Relaxed point defects in NaLiZn2Al2Mg2Te8 (P-4)

Each is one defect in a periodic cell, named by the atoms that it adds and removes. Nearby atoms may have rearranged, and its site needn't be the most stable one. Unless it was free, the lattice is the bulk crystal's, which may come from another functional.

Li in place of one Zn atom (Al16Li9Mg16Na8Te64Zn15, charge -1), relaxed in r2SCAN:
128
Lattice="0 12.7677 -12.3923 12.7677 0 -12.3923 -12.7677 0 -12.3923" pbc="T T T"
Al -0.002 9.586 -34.02
Te 1.454 11.131 -32.459
Li -3.19 9.575 -30.977
Zn -0.018 12.761 -30.977
Te 1.618 7.891 -29.533
Te -1.629 11.294 -29.464
Te 4.763 11.308 -29.48
Mg 0 9.563 -27.952
Al -3.202 12.766 -27.941
Al 3.186 12.763 -27.942
Te 1.796 4.755 -26.51
Te 4.578 8.012 -26.453
Te -1.781 8.01 -26.41
Te -4.604 11.144 -26.41
Te 1.788 11.127 -26.423
Te 8.179 11.128 -26.439
Zn -3.163 3.194 -24.783
Na 0.041 6.333 -24.81
Na -6.369 6.388 -24.788
Na 6.335 6.353 -24.769
Zn 3.194 9.55 -24.787
Zn -9.576 9.603 -24.788
Zn -3.191 9.578 -24.787
Na 6.389 12.76 -24.789
Te 8.009 8.166 -23.16
Te 11.148 10.991 -23.163
Te 1.623 1.793 -23.06
Te -1.622 4.582 -23.121
Te 4.764 4.592 -23.067
Te 1.644 8.148 -23.131
Te -4.746 8.18 -23.134
Te -8.025 11.005 -23.132
Te -1.634 10.974 -23.135
Te 4.749 10.971 -23.144
Mg -3.177 0.001 -21.621
Mg 3.156 0.03 -21.592
Al -0.005 3.138 -21.589
Al -6.378 3.187 -21.627
Al 6.39 3.249 -21.592
Mg -9.578 6.39 -21.614
Mg -3.181 6.376 -21.623
Mg 3.231 6.351 -21.595
Mg 9.565 6.383 -21.62
Al -6.391 9.592 -21.631
Al 0.009 9.56 -21.631
Al 6.388 9.568 -21.628
Mg 3.197 12.76 -21.614
Te 4.937 1.631 -20.073
Te -4.92 4.763 -20.091
Te 1.45 4.755 -20.07
Te -7.845 8.016 -20.094
Te -1.464 8.009 -20.082
Te 4.932 8.02 -20.07
Te 11.292 8.014 -20.106
Te -4.918 11.144 -20.082
Te 1.462 11.136 -20.094
Te 7.862 11.138 -20.106
Te -1.512 1.621 -20.036
Te 7.897 4.764 -20.037
Zn 6.381 0.01 -18.592
Li -9.574 3.191 -18.579
Li -3.207 3.205 -18.571
Li 3.194 3.191 -18.592
Zn -6.392 6.383 -18.591
Zn 0.004 6.377 -18.591
Zn 6.404 6.393 -18.586
Zn 12.76 6.401 -18.598
Li -9.563 9.589 -18.597
Li -3.191 9.576 -18.587
Li 3.182 9.56 -18.6
Zn 6.394 12.751 -18.598
Te -4.749 1.452 -17.109
Te 1.621 1.458 -17.092
Te 8.014 1.461 -17.085
Te -8.013 4.94 -17.108
Te -1.63 4.925 -17.086
Te 4.765 4.928 -17.093
Te 11.132 4.933 -17.11
Te -4.759 7.848 -17.097
Te 1.621 7.846 -17.087
Te 8.013 7.859 -17.071
Te -1.625 11.304 -17.098
Te 4.767 11.259 -17.143
Mg -6.416 3.158 -15.588
Mg -0.007 3.188 -15.566
Mg 6.391 3.197 -15.566
Al -9.632 6.388 -15.585
Al 3.199 6.39 -15.551
Mg -6.394 9.565 -15.558
Mg 0.007 9.587 -15.558
Mg 6.384 9.59 -15.558
Al 3.247 12.762 -15.589
Al -3.207 6.377 -15.546
Al 9.585 6.388 -15.549
Te -8.183 1.628 -14.122
Te 1.806 11.14 -14.062
Te -1.799 1.641 -14.038
Te 4.595 1.638 -14.041
Te 11.002 1.644 -14.049
Te -4.618 4.74 -14.049
Te 1.791 4.747 -14.042
Te 8.185 4.743 -14.038
Te -1.796 8.024 -14.046
Te 4.596 8.024 -14.03
Na -12.71 0.04 -12.376
Na -0.008 0 -12.395
Na -6.424 0.059 -12.417
Li -9.578 3.185 -12.389
Zn -3.218 3.193 -12.392
Zn 3.193 3.193 -12.393
Na 0.002 6.397 -12.397
Zn -3.191 9.578 -12.392
Te 8.024 1.788 -10.756
Te -1.636 4.598 -10.758
Te -4.759 1.806 -10.729
Te 1.636 1.789 -10.747
Te 4.752 4.597 -10.75
Te 1.64 8.184 -10.749
Mg -3.203 0.009 -9.232
Al -0.004 3.199 -9.235
Te -1.463 1.622 -7.701
Te 4.925 1.621 -7.696
Te 1.461 4.762 -7.694
Zn 0.007 0.002 -6.201
Li -3.175 3.179 -6.18
Te 1.627 1.445 -4.717
Al -3.178 0.008 -3.154
Mg 0.031 3.228 -3.195

Mg in place of one Al atom (Al15Li8Mg17Na8Te64Zn16, charge -1), relaxed in r2SCAN:
128
Lattice="0 12.7677 -12.3923 12.7677 0 -12.3923 -12.7677 0 -12.3923" pbc="T T T"
Al 0.001 9.589 -34.013
Te 1.456 11.147 -32.473
Li -3.19 9.579 -30.981
Li 3.183 9.581 -30.983
Zn -0.073 12.761 -31.001
Te 1.629 7.842 -29.481
Te -1.629 11.271 -29.45
Te 4.76 11.306 -29.486
Mg -0.002 9.563 -27.944
Al -3.196 12.754 -27.94
Te 1.824 4.723 -26.416
Te -1.797 8.015 -26.431
Te 4.593 8.021 -26.43
Te -4.604 11.129 -26.417
Te 1.794 11.125 -26.431
Te 8.175 11.13 -26.431
Zn -3.224 3.269 -24.777
Na -6.381 6.384 -24.764
Na 0.018 6.385 -24.801
Zn -9.576 9.58 -24.782
Zn -3.192 9.571 -24.782
Zn 3.19 9.573 -24.778
Zn 9.578 9.579 -24.778
Te 1.715 1.7 -23.216
Te -1.715 4.686 -23.22
Te 4.762 4.588 -23.144
Te -4.752 8.186 -23.132
Te 1.647 8.172 -23.134
Te 8.014 8.17 -23.142
Te -8.015 10.965 -23.133
Te -1.629 10.976 -23.142
Te 4.756 10.982 -23.143
Te 11.125 10.98 -23.137
Mg -3.199 0.011 -21.588
Mg 3.187 0.002 -21.644
Al -6.375 3.187 -21.618
Mg -0.001 3.193 -21.642
Al 6.376 3.195 -21.617
Mg -9.577 6.389 -21.614
Mg -3.188 6.379 -21.644
Mg 3.201 6.37 -21.586
Mg 9.572 6.385 -21.612
Al -6.384 9.575 -21.624
Al -0.001 9.561 -21.621
Al 6.384 9.576 -21.618
Mg -3.189 12.76 -21.614
Mg 3.196 12.764 -21.612
Te 4.918 1.624 -20.083
Te -4.917 4.759 -20.083
Te 7.853 4.759 -20.079
Te -7.851 8.01 -20.083
Te -1.456 8.004 -20.082
Te 4.928 8.015 -20.086
Te 11.304 8.007 -20.087
Te -4.916 11.14 -20.082
Te 1.464 11.143 -20.087
Te 7.841 11.136 -20.085
Te -1.56 1.569 -20.031
Te 1.56 4.815 -20.03
Li -9.576 3.189 -18.576
Li -3.193 3.171 -18.572
Li 3.194 3.21 -18.572
Li 9.578 3.193 -18.575
Zn -6.38 6.379 -18.599
Zn 0.072 6.391 -18.608
Zn 6.384 6.387 -18.588
Zn 12.763 6.384 -18.584
Li -3.181 9.568 -18.59
Li 3.192 9.57 -18.589
Zn 6.384 12.764 -18.588
Te -4.763 1.45 -17.082
Te 1.607 1.443 -17.112
Te 8.005 1.459 -17.093
Te -8.005 4.924 -17.094
Te -1.608 4.94 -17.113
Te 4.762 4.934 -17.082
Te 11.147 4.919 -17.079
Te -4.76 7.845 -17.094
Te 1.627 7.882 -17.057
Te 8.009 7.858 -17.099
Te -1.629 11.31 -17.089
Te 4.756 11.293 -17.099
Al 3.175 0.003 -15.566
Mg -6.372 3.192 -15.576
Mg -0.001 3.191 -15.596
Mg 6.369 3.191 -15.577
Al -3.177 6.379 -15.566
Al 9.563 6.387 -15.554
Mg -6.385 9.575 -15.564
Mg -0.001 9.589 -15.55
Mg 6.382 9.575 -15.561
Al 3.203 12.764 -15.553
Al -9.579 6.37 -15.544
Al 3.194 6.397 -15.548
Te -8.13 1.625 -14.076
Te 1.789 4.743 -14.05
Te 8.129 4.757 -14.078
Te -1.79 1.639 -14.049
Te 4.583 1.633 -14.045
Te 10.944 1.661 -14.025
Te -4.584 4.749 -14.045
Te -1.795 8.024 -14.038
Te 4.602 8.021 -14.024
Te 1.795 11.136 -14.038
Na -6.385 0 -12.371
Na -0.001 -0.001 -12.405
Na 6.387 0.013 -12.396
Zn -9.544 3.116 -12.383
Zn -3.191 3.188 -12.397
Zn 3.191 3.196 -12.397
Na -6.384 6.373 -12.395
Na 0.004 6.386 -12.405
Te 8.008 1.796 -10.752
Te -4.74 1.793 -10.736
Te 1.634 1.788 -10.748
Te -1.632 4.596 -10.75
Te 4.743 4.59 -10.738
Te 1.631 8.175 -10.748
Al 0 3.192 -9.229
Te -1.464 1.625 -7.69
Te 4.915 1.623 -7.687
Te 1.464 4.758 -7.69
Zn -6.386 0.004 -6.206
Zn 0.005 0 -6.191
Te 1.621 1.465 -4.686
Al -3.189 0.013 -3.151
Mg -0.001 3.192 -3.137
Na -0.014 0.004 -0.017

Zn in place of one Al atom (Al15Li8Mg16Na8Te64Zn17, charge -1), relaxed in r2SCAN:
128
Lattice="0 12.7677 -12.3923 12.7677 0 -12.3923 -12.7677 0 -12.3923" pbc="T T T"
Al 0.002 9.587 -34.013
Te 1.461 11.145 -32.474
Li -3.191 9.578 -30.977
Li 3.186 9.581 -30.982
Te 1.627 7.844 -29.481
Te -1.625 11.292 -29.47
Te 4.761 11.305 -29.483
Mg -0.005 9.571 -27.952
Al -3.195 12.758 -27.946
Te 1.81 4.732 -26.415
Te -1.791 8.015 -26.427
Te 4.592 8.018 -26.428
Te -4.6 11.13 -26.423
Te 1.793 11.124 -26.431
Te 8.175 11.128 -26.43
Na 0.004 0.015 -24.771
Na -6.374 6.381 -24.776
Na -0.001 6.367 -24.774
Zn -9.574 9.58 -24.782
Zn -3.195 9.569 -24.782
Zn 3.188 9.57 -24.777
Zn 9.58 9.58 -24.777
Na -6.388 12.766 -24.772
Na -0.001 12.766 -24.795
Zn -3.179 3.25 -24.744
Te -1.643 4.614 -23.152
Te 1.645 1.766 -23.149
Te 4.756 4.589 -23.139
Te -4.747 8.175 -23.13
Te 1.643 8.168 -23.134
Te 8.016 8.172 -23.14
Te -8.021 10.973 -23.13
Te -1.631 10.976 -23.142
Te 4.753 10.978 -23.14
Te 11.126 10.979 -23.134
Mg -3.172 0.03 -21.579
Mg 3.165 0.025 -21.647
Al -6.374 3.187 -21.619
Zn 0 3.192 -21.623
Al 6.374 3.194 -21.616
Mg 3.173 6.35 -21.58
Mg -9.576 6.387 -21.615
Mg -3.165 6.353 -21.649
Mg 9.573 6.384 -21.611
Al -6.384 9.574 -21.626
Al -0.002 9.561 -21.621
Al 6.384 9.575 -21.615
Mg -3.191 12.759 -21.615
Mg 3.196 12.763 -21.611
Te -1.492 1.627 -20.078
Te 4.916 1.622 -20.083
Te -4.916 4.759 -20.084
Te 1.493 4.755 -20.077
Te 7.853 4.758 -20.08
Te -7.851 8.009 -20.082
Te -1.462 8.002 -20.085
Te 4.92 8.007 -20.088
Te 11.304 8.007 -20.086
Te -4.918 11.138 -20.083
Te 1.464 11.141 -20.086
Te 7.848 11.141 -20.087
Zn -0.059 0.017 -18.631
Li -9.575 3.189 -18.576
Li -3.175 3.171 -18.593
Li 3.175 3.205 -18.592
Li 9.577 3.191 -18.576
Zn -6.38 6.378 -18.598
Zn 0.058 6.364 -18.632
Zn 6.381 6.385 -18.589
Zn 12.764 6.384 -18.584
Li -3.184 9.566 -18.59
Li 3.192 9.568 -18.585
Zn 0.004 12.765 -18.584
Zn 6.386 12.765 -18.589
Te 1.613 1.446 -17.107
Te -4.761 1.458 -17.088
Te 8.005 1.458 -17.089
Te -8.005 4.923 -17.09
Te -1.615 4.935 -17.107
Te 4.76 4.924 -17.088
Te 11.146 4.918 -17.079
Te -4.761 7.844 -17.091
Te 8.009 7.85 -17.093
Te 1.622 7.857 -17.078
Te -1.628 11.305 -17.09
Te 4.758 11.298 -17.095
Al 3.179 0.004 -15.561
Mg -6.382 3.186 -15.565
Mg -0.002 3.19 -15.592
Mg 6.378 3.194 -15.565
Al -3.181 6.377 -15.561
Al 3.193 6.39 -15.554
Mg -6.385 9.573 -15.562
Mg 0.002 9.577 -15.559
Mg 6.382 9.574 -15.562
Al -9.582 6.371 -15.542
Al 9.567 6.383 -15.547
Al 3.199 12.764 -15.548
Te -8.16 1.633 -14.051
Te 8.161 4.743 -14.053
Te -1.792 1.638 -14.046
Te 4.59 1.631 -14.037
Te 10.959 1.646 -14.023
Te -4.591 4.747 -14.039
Te 1.789 4.741 -14.048
Te -1.795 8.023 -14.037
Te 4.599 8.018 -14.03
Te 1.789 11.133 -14.035
Na 6.39 0.006 -12.386
Zn -9.587 3.127 -12.351
Zn -3.194 3.187 -12.395
Zn 3.193 3.195 -12.396
Na -6.387 6.374 -12.385
Na 0.004 6.385 -12.403
Te -4.745 1.789 -10.738
Te 1.635 1.787 -10.747
Te 8.013 1.79 -10.746
Te -1.633 4.594 -10.749
Te 4.747 4.592 -10.741
Te 1.633 8.173 -10.747
Al -0.001 3.19 -9.229
Te -1.465 1.622 -7.691
Te 4.916 1.624 -7.688
Te 1.464 4.757 -7.69
Zn -6.387 0.003 -6.204
Te 1.622 1.463 -4.688
Al -3.187 0.009 -3.151
Mg 0 3.19 -3.14

Na in place of one Mg atom (Al16Li8Mg15Na9Te64Zn16, charge -1), relaxed in r2SCAN:
128
Lattice="0 12.7677 -12.3923 12.7677 0 -12.3923 -12.7677 0 -12.3923" pbc="T T T"
Al 0.003 9.56 -34.025
Te 1.449 11.115 -32.483
Li -3.178 9.584 -30.97
Zn 0.033 12.755 -30.945
Te 1.619 7.848 -29.485
Te -1.64 11.31 -29.461
Te 4.806 11.261 -29.498
Mg -0.007 9.59 -27.955
Al 3.222 12.745 -27.999
Al -3.232 12.738 -27.883
Te 1.812 11.123 -26.453
Te 1.789 4.748 -26.428
Te -1.785 8.015 -26.421
Te 4.591 8.009 -26.422
Te -4.644 11.072 -26.415
Te 8.176 11.142 -26.423
Na 0 0.003 -24.765
Zn -3.189 3.193 -24.774
Zn 3.191 3.193 -24.774
Na -6.367 6.388 -24.784
Na 0.003 6.383 -24.765
Zn -9.572 9.578 -24.775
Zn -3.194 9.573 -24.774
Zn 3.188 9.581 -24.793
Na -6.396 12.765 -24.783
Te -1.617 10.994 -23.165
Te 1.638 1.793 -23.121
Te -1.635 4.591 -23.122
Te 4.743 4.601 -23.129
Te -4.735 8.165 -23.116
Te 1.643 8.182 -23.136
Te 8.017 8.174 -23.142
Te -8.03 10.985 -23.118
Te 4.754 10.981 -23.146
Te 11.128 10.97 -23.137
Mg -3.178 0.001 -21.601
Mg 3.18 -0.001 -21.581
Al -6.367 3.197 -21.605
Al 0.001 3.192 -21.594
Al 6.368 3.187 -21.605
Mg -9.577 6.377 -21.641
Mg -3.178 6.382 -21.579
Mg 3.179 6.381 -21.599
Mg 9.576 6.37 -21.624
Al -6.383 9.575 -21.622
Al -0.002 9.592 -21.633
Al 6.384 9.577 -21.622
Te -1.451 1.61 -20.065
Te 4.911 1.631 -20.064
Te -4.909 4.751 -20.063
Te 1.452 4.772 -20.062
Te 7.846 4.761 -20.084
Te -7.858 8.002 -20.103
Te -1.447 8.036 -20.092
Te 4.92 8.011 -20.082
Te 11.295 8.001 -20.093
Te -4.908 11.149 -20.102
Te 7.849 11.142 -20.081
Te 1.473 11.151 -20.091
Zn -6.383 0.005 -18.583
Li -3.192 3.178 -18.567
Li 3.197 3.2 -18.566
Zn -6.389 6.39 -18.597
Zn -0.031 6.397 -18.552
Zn 6.384 6.381 -18.583
Li -9.572 9.57 -18.592
Li -3.192 9.579 -18.592
Li 3.181 9.567 -18.577
Zn -6.377 12.761 -18.597
Te 1.728 1.389 -17.163
Te -1.73 4.996 -17.165
Te -4.768 1.442 -17.074
Te 8.014 1.465 -17.098
Te -8.014 4.92 -17.098
Te 4.768 4.942 -17.076
Te 11.144 4.921 -17.093
Te 1.64 7.842 -17.069
Te 8.021 7.845 -17.101
Te -4.807 7.892 -17.106
Te -1.619 11.304 -17.093
Te 4.747 11.307 -17.101
Mg -6.373 3.197 -15.566
Mg 6.372 3.188 -15.567
Al -9.577 6.384 -15.557
Al -3.224 6.407 -15.607
Mg 0.005 9.561 -15.562
Mg 6.383 9.575 -15.585
Na -0.002 3.192 -15.541
Al 3.23 6.411 -15.492
Al 9.578 6.386 -15.548
Mg -6.386 9.576 -15.546
Al 3.189 12.765 -15.548
Te 4.596 1.627 -14.057
Te -4.597 4.759 -14.057
Te -1.814 8.028 -14.06
Te -8.18 1.643 -14.039
Te 10.98 1.636 -14.035
Te 8.18 4.74 -14.04
Te 4.644 8.075 -14.023
Te 1.786 11.135 -14.029
Te -1.891 1.529 -13.945
Te 1.889 4.853 -13.946
Na 0.045 0.01 -12.41
Na 6.38 0.017 -12.401
Zn -3.233 3.15 -12.412
Zn 3.232 3.237 -12.412
Na -6.377 6.372 -12.398
Na -0.042 6.378 -12.41
Zn -3.188 9.572 -12.401
Te 1.661 1.814 -10.758
Te -1.659 4.572 -10.759
Te 1.62 8.158 -10.771
Te -4.787 1.794 -10.728
Te 8.027 1.784 -10.737
Te 4.789 4.591 -10.73
Al 0 3.192 -9.252
Mg -3.19 0.005 -9.249
Mg 3.193 0.012 -9.233
Te -1.463 1.622 -7.706
Te 4.923 1.622 -7.694
Te 1.463 4.761 -7.706
Zn 0 0.001 -6.206
Li -3.188 3.191 -6.203
Li 3.191 3.191 -6.203
Zn 0 6.384 -6.206
Te 1.623 1.464 -4.7
Al -3.191 0 -3.164
Mg -0.001 3.192 -3.171
